Relaxed point defects in Zr2GeN (P63/mmc)

Each is one defect in a periodic cell, named by the atoms that it adds and removes. Nearby atoms may have rearranged, and its site needn't be the most stable one. Unless it was free, the lattice is the bulk crystal's, which may come from another functional.

One interstitial N atom (Ge18N19Zr36), relaxed in r2SCAN with the lattice free:
73
Lattice="4.9677 8.6043 0 4.9677 -8.6043 0 0 0 -13.4134" pbc="T T T"
Zr 4.963 -4.768 -12.185
Zr 3.311 -1.907 -12.185
Zr 1.657 0.967 -12.189
Zr 4.973 0.971 -12.185
Zr 8.277 0.971 -12.185
Zr 3.319 3.836 -12.185
Zr 4.971 6.697 -12.185
Zr 6.625 -1.901 -12.12
Zr 6.625 3.835 -12.145
Ge 4.864 -6.62 -10.065
Ge 6.625 -3.903 -10.065
Ge 3.351 -3.792 -10.065
Ge 1.657 -1.067 -10.065
Ge 4.891 -0.9 -10.065
Ge 8.359 -0.9 -10.065
N 1.657 0.967 -10.065
Ge 6.625 1.88 -10.065
Ge 3.419 1.984 -10.065
Ge 4.932 4.812 -10.065
Zr 6.625 -1.901 -8.01
Zr 6.625 3.835 -7.985
Zr 4.963 -4.768 -7.945
Zr 3.311 -1.907 -7.945
Zr 1.657 0.967 -7.942
Zr 4.973 0.971 -7.945
Zr 8.277 0.971 -7.945
Zr 3.319 3.836 -7.945
Zr 4.971 6.697 -7.945
N 3.309 -5.723 -6.698
N 1.657 -2.862 -6.698
N 4.976 -2.853 -6.71
N 8.274 -2.853 -6.71
N 0.015 0.018 -6.677
N 3.3 0.018 -6.677
N 6.625 0.002 -6.71
N 1.657 2.864 -6.677
N 4.974 2.881 -6.698
Zr 3.309 -3.816 -5.454
Zr 6.625 -3.811 -5.475
Zr 4.972 -0.947 -5.475
Zr 8.279 -0.947 -5.475
Zr 6.625 1.927 -5.454
Zr 4.973 4.789 -5.454
Zr 4.959 -6.676 -5.429
Zr 1.657 -0.957 -5.429
Zr 3.323 1.929 -5.429
Ge 4.979 -4.721 -3.359
Ge 3.36 -1.917 -3.359
Ge 6.625 -1.901 -3.359
Ge 5.006 0.935 -3.359
Ge 8.244 0.935 -3.359
Ge 1.657 0.967 -3.359
Ge 6.625 3.835 -3.359
Ge 3.304 3.883 -3.359
Ge 4.923 6.687 -3.359
Zr 4.959 -6.676 -1.288
Zr 3.309 -3.816 -1.263
Zr 1.657 -0.957 -1.288
Zr 3.323 1.929 -1.288
Zr 6.625 1.927 -1.263
Zr 4.973 4.789 -1.263
Zr 6.625 -3.811 -1.243
Zr 4.972 -0.947 -1.243
Zr 8.279 -0.947 -1.243
N 3.309 -5.723 -0.019
N 1.657 -2.862 -0.019
N 4.976 -2.853 -0.008
N 8.274 -2.853 -0.008
N 0.015 0.018 -0.04
N 3.3 0.018 -0.04
N 6.625 0.002 -0.008
N 1.657 2.864 -0.04
N 4.974 2.881 -0.019
